Relaxed crystal structures

Pb7C2 (Pmma), relaxed in r2SCAN:
{"group": "Pmma", "cell": {"a": 5.129, "b": 10.267, "c": 9.536}, "sites": [["Pb", "2e", 0.25, 0, 0.1092], ["Pb", "2e", 0.25, 0, 0.6216], ["Pb", "2f", 0.25, 0.5, 0.1183], ["Pb", "4k", 0.25, 0.2324, 0.3547], ["Pb", "4k", 0.25, 0.2538, 0.8715], ["C", "4j", 0.125, 0.5, 0.5003]]}

Pb7C2 (P21/m), relaxed in r2SCAN:
{"group": "P2_1/m", "cell": {"a": 8.378, "b": 4.906, "c": 48.61, "beta": 91.48}, "sites": [["C", "4f", 0.1666, 0, 0.0006], ["C", "4f", 0.3336, 0.0001, 0.0006], ["C", "2e", 0.0835, 0.25, 0.0003], ["C", "2e", 0.4165, 0.25, 0.0003], ["C", "2e", 0.5834, 0.25, -0.0004], ["C", "2e", 0.9165, 0.25, -0.0004], ["Pb", "2e", 0.7195, 0.25, 0.0718], ["Pb", "2e", 0.4558, 0.75, 0.0821], ["Pb", "2e", 0.1105, 0.25, 0.0967], ["Pb", "2e", 0.8375, 0.75, 0.1133], ["Pb", "2e", 0.535, 0.25, 0.1301], ["Pb", "2e", 0.2477, 0.75, 0.139], ["Pb", "2e", 0.9606, 0.25, 0.1603], ["Pb", "2e", 0.6768, 0.75, 0.1764], ["Pb", "2e", 0.3415, 0.25, 0.1927], ["Pb", "2e", 0.0505, 0.75, 0.2071], ["Pb", "2e", 0.7367, 0.25, 0.2249], ["Pb", "2e", 0.4443, 0.75, 0.24], ["Pb", "2e", 0.1423, 0.25, 0.2551], ["Pb", "2e", 0.8526, 0.75, 0.2706], ["Pb", "2e", 0.5534, 0.25, 0.2876], ["Pb", "2e", 0.253, 0.75, 0.3015], ["Pb", "2e", 0.9506, 0.25, 0.3183], ["Pb", "2e", 0.6501, 0.75, 0.3347], ["Pb", "2e", 0.3465, 0.25, 0.3502], ["Pb", "2e", 0.0474, 0.75, 0.3657], ["Pb", "2e", 0.7489, 0.25, 0.3817], ["Pb", "2e", 0.4478, 0.75, 0.3973], ["Pb", "2e", 0.1499, 0.25, 0.4133], ["Pb", "2e", 0.85, 0.75, 0.4287], ["Pb", "2e", 0.5506, 0.25, 0.4447], ["Pb", "2e", 0.2502, 0.75, 0.4607], ["Pb", "2e", 0.9496, 0.25, 0.4764], ["Pb", "2e", 0.6495, 0.75, 0.4919]]}

Pb7C2 (C2/m), relaxed in r2SCAN:
{"group": "C2/m", "cell": {"a": 17.316, "b": 4.946, "c": 45.545, "beta": 85.92}, "sites": [["C", "4i", 0.0833, 0, 0], ["C", "4i", 0.1666, 0, 0], ["C", "4i", 0.3334, 0, -0.0001], ["C", "4i", 0.4167, 0, -0.0001], ["C", "8j", 0.0416, 0.2499, 0], ["C", "8j", 0.2083, 0.25, 0], ["Pb", "4i", 0.2475, 0, 0.0753], ["Pb", "4i", 0.4337, 0, 0.0871], ["Pb", "4i", 0.632, 0, 0.0995], ["Pb", "4i", 0.8191, 0, 0.1155], ["Pb", "4i", 1.0081, 0, 0.127], ["Pb", "4i", 0.2001, 0, 0.1463], ["Pb", "4i", 0.397, 0, 0.1607], ["Pb", "4i", 0.5879, 0, 0.176], ["Pb", "4i", 0.7763, 0, 0.1945], ["Pb", "4i", 0.9664, 0, 0.2055], ["Pb", "4i", 0.1565, 0, 0.2246], ["Pb", "4i", 0.3493, 0, 0.2398], ["Pb", "4i", 0.5379, 0, 0.2566], ["Pb", "4i", 0.7298, 0, 0.273], ["Pb", "4i", 0.9198, 0, 0.2882], ["Pb", "4i", 0.1116, 0, 0.3033], ["Pb", "4i", 0.3024, 0, 0.3192], ["Pb", "4i", 0.4937, 0, 0.334], ["Pb", "4i", 0.6851, 0, 0.351], ["Pb", "4i", 0.8766, 0, 0.3657], ["Pb", "4i", 0.0668, 0, 0.3823], ["Pb", "4i", 0.2586, 0, 0.3979], ["Pb", "4i", 0.4491, 0, 0.4131], ["Pb", "4i", 0.6406, 0, 0.4287], ["Pb", "4i", 0.831, 0, 0.4446], ["Pb", "4i", 0.0229, 0, 0.4608], ["Pb", "4i", 0.2138, 0, 0.4768], ["Pb", "4i", 0.4047, 0, 0.4915]]}

Pb7C2 (P21/m), relaxed in r2SCAN:
{"group": "P2_1/m", "cell": {"a": 4.369, "b": 5.006, "c": 85.489, "beta": 90.19}, "sites": [["C", "4f", -0.0032, 0, 0.0207], ["C", "4f", 0.3299, 0, 0.0207], ["C", "2e", 0.4967, 0.25, 0.0207], ["C", "2e", 0.4968, 0.75, 0.0207], ["C", "2e", 0.8298, 0.25, 0.0207], ["C", "2e", 0.83, 0.75, 0.0207], ["Pb", "2e", -0.0283, 0.25, 0.0651], ["Pb", "2e", 0.4721, 0.75, 0.0651], ["Pb", "2e", 0.4741, 0.25, 0.0951], ["Pb", "2e", -0.0259, 0.75, 0.0951], ["Pb", "2e", -0.0236, 0.25, 0.1293], ["Pb", "2e", 0.4763, 0.75, 0.1293], ["Pb", "2e", 0.4786, 0.25, 0.1609], ["Pb", "2e", -0.0214, 0.75, 0.1609], ["Pb", "2e", -0.0192, 0.25, 0.1933], ["Pb", "2e", 0.4809, 0.75, 0.1933], ["Pb", "2e", 0.483, 0.25, 0.2256], ["Pb", "2e", -0.017, 0.75, 0.2256], ["Pb", "2e", -0.0149, 0.25, 0.2578], ["Pb", "2e", 0.4851, 0.75, 0.2578], ["Pb", "2e", 0.4872, 0.25, 0.2902], ["Pb", "2e", -0.0128, 0.75, 0.2902], ["Pb", "2e", -0.0108, 0.25, 0.3224], ["Pb", "2e", 0.4892, 0.75, 0.3224], ["Pb", "2e", 0.4912, 0.25, 0.3547], ["Pb", "2e", -0.0088, 0.75, 0.3547], ["Pb", "2e", -0.0068, 0.25, 0.387], ["Pb", "2e", 0.4932, 0.75, 0.387], ["Pb", "2e", 0.4951, 0.25, 0.4192], ["Pb", "2e", -0.0049, 0.75, 0.4193], ["Pb", "2e", -0.0029, 0.25, 0.4516], ["Pb", "2e", 0.4971, 0.75, 0.4516], ["Pb", "2e", 0.499, 0.25, 0.4838], ["Pb", "2e", -0.001, 0.75, 0.4838]]}

Pb7C2 (P-1), relaxed in r2SCAN:
{"group": "P-1", "cell": {"a": 6.659, "b": 6.457, "c": 45.003, "alpha": 91.95, "beta": 93.38, "gamma": 82.91}, "sites": [["C", "2i", 0.1666, 0.8328, 0], ["C", "2i", 0.5417, 0.7078, 0], ["C", "2i", 0.9166, 0.5829, 0], ["C", "2i", 0.2916, 0.4578, 0], ["C", "2i", 0.6666, 0.3329, 0], ["C", "2i", 0.0415, 0.2079, 0], ["C", "2i", 0.4166, 0.0829, 0], ["C", "2i", 0.7916, 0.9579, 0], ["Pb", "2i", 0.4224, 0.6372, 0.0859], ["Pb", "2i", -0.0771, 0.6369, 0.086], ["Pb", "2i", 0.6341, 0.1178, 0.0845], ["Pb", "2i", 0.1344, 0.118, 0.0846], ["Pb", "2i", 0.6589, 0.8372, 0.1467], ["Pb", "2i", 0.1589, 0.8369, 0.1468], ["Pb", "2i", -0.1219, 0.332, 0.1444], ["Pb", "2i", 0.3783, 0.3321, 0.1444], ["Pb", "2i", -0.0941, 0.0575, 0.2117], ["Pb", "2i", 0.4058, 0.0577, 0.2117], ["Pb", "2i", 0.1349, 0.5408, 0.2119], ["Pb", "2i", 0.6349, 0.5409, 0.2119], ["Pb", "2i", 0.1375, 0.2594, 0.2761], ["Pb", "2i", 0.6375, 0.2597, 0.276], ["Pb", "2i", 0.3867, 0.7629, 0.2743], ["Pb", "2i", 0.8867, 0.7629, 0.2743], ["Pb", "2i", 0.3871, 0.4788, 0.3394], ["Pb", "2i", 0.887, 0.4787, 0.3394], ["Pb", "2i", 0.6255, -0.0286, 0.3398], ["Pb", "2i", 0.1255, -0.0287, 0.3398], ["Pb", "2i", 0.6292, 0.6807, 0.4042], ["Pb", "2i", 0.1293, 0.6806, 0.4042], ["Pb", "2i", 0.8826, 0.1828, 0.4036], ["Pb", "2i", 0.3826, 0.1829, 0.4036], ["Pb", "2i", 0.8772, 0.8963, 0.4676], ["Pb", "2i", 0.3772, 0.8963, 0.4676], ["Pb", "2i", 0.1228, 0.3941, 0.4679], ["Pb", "2i", 0.6228, 0.3942, 0.4679]]}

Pb7C2 (P21/m), relaxed in r2SCAN:
{"group": "P2_1/m", "cell": {"a": 3.587, "b": 4.901, "c": 108.106, "beta": 89.59}, "sites": [["C", "4f", -0.0687, -0.0007, 0.0062], ["C", "2e", -0.1345, 0.25, 0.0122], ["C", "2e", -0.1387, 0.75, 0.0125], ["C", "2e", -0.2727, 0.25, 0.0245], ["C", "2e", -0.2844, 0.75, 0.0252], ["C", "4f", 0.6518, 0.0043, 0.031], ["Pb", "2e", 0.2772, 0.25, 0.0458], ["Pb", "2e", 0.8449, 0.75, 0.0689], ["Pb", "2e", 0.3502, 0.25, 0.0827], ["Pb", "2e", 0.8343, 0.75, 0.0998], ["Pb", "2e", 0.3369, 0.25, 0.1149], ["Pb", "2e", 0.8291, 0.75, 0.1324], ["Pb", "2e", 0.3328, 0.25, 0.1485], ["Pb", "2e", 0.8273, 0.75, 0.1651], ["Pb", "2e", 0.3229, 0.25, 0.1811], ["Pb", "2e", 0.8188, 0.75, 0.1975], ["Pb", "2e", 0.3154, 0.25, 0.2137], ["Pb", "2e", 0.8135, 0.75, 0.2304], ["Pb", "2e", 0.3096, 0.25, 0.2466], ["Pb", "2e", 0.8064, 0.75, 0.263], ["Pb", "2e", 0.302, 0.25, 0.2792], ["Pb", "2e", 0.7982, 0.75, 0.2956], ["Pb", "2e", 0.294, 0.25, 0.312], ["Pb", "2e", 0.7903, 0.75, 0.3284], ["Pb", "2e", 0.2864, 0.25, 0.3447], ["Pb", "2e", 0.7825, 0.75, 0.361], ["Pb", "2e", 0.2787, 0.25, 0.3774], ["Pb", "2e", 0.7749, 0.75, 0.3937], ["Pb", "2e", 0.2714, 0.25, 0.4101], ["Pb", "2e", 0.7674, 0.75, 0.4264], ["Pb", "2e", 0.2636, 0.25, 0.4428], ["Pb", "2e", 0.7598, 0.75, 0.4591], ["Pb", "2e", 0.2559, 0.25, 0.4754], ["Pb", "2e", 0.752, 0.75, 0.4918]]}

Pb7C2 (R-3m), relaxed in r2SCAN:
{"group": "R-3m", "cell": {"a": 3.594, "c": 62.474}, "sites": [["Pb", "3a", 0, 0, 0], ["Pb", "6c", 0, 0, 0.1457], ["Pb", "6c", 0, 0, 0.285], ["Pb", "6c", 0, 0, 0.4266], ["C", "6c", 0, 0, 0.0708]]}

Pb7C2 (P21/m), relaxed in r2SCAN:
{"group": "P2_1/m", "cell": {"a": 7.32, "b": 4.288, "c": 47.625, "beta": 91.3}, "sites": [["Pb", "2e", 0.0493, 0.25, 0.1075], ["Pb", "2e", 0.0674, 0.25, 0.1839], ["Pb", "2e", 0.098, 0.25, 0.2722], ["Pb", "2e", 0.0976, 0.25, 0.3546], ["Pb", "2e", 0.1158, 0.25, 0.4366], ["Pb", "2e", 0.1225, 0.25, 0.5218], ["Pb", "2e", 0.1457, 0.25, 0.6036], ["Pb", "2e", 0.1653, 0.25, 0.688], ["Pb", "2e", 0.1615, 0.25, 0.7695], ["Pb", "2e", 0.2066, 0.25, 0.8523], ["Pb", "2e", 0.5642, 0.25, 0.102], ["Pb", "2e", 0.5842, 0.25, 0.1912], ["Pb", "2e", 0.5807, 0.25, 0.2693], ["Pb", "2e", 0.6037, 0.25, 0.3543], ["Pb", "2e", 0.6114, 0.25, 0.4386], ["Pb", "2e", 0.6312, 0.25, 0.5199], ["Pb", "2e", 0.6412, 0.25, 0.6047], ["Pb", "2e", 0.6553, 0.25, 0.6861], ["Pb", "2e", 0.6707, 0.25, 0.8561], ["Pb", "2e", 0.6882, 0.25, 0.771], ["Pb", "2e", 0.7105, 0.25, 0.9256], ["C", "4f", 0.0833, 0.5837, 0.9998], ["C", "4f", 0.2499, 0.0837, 0.9997], ["C", "4f", 0.4166, 0.5837, 0.9998]]}
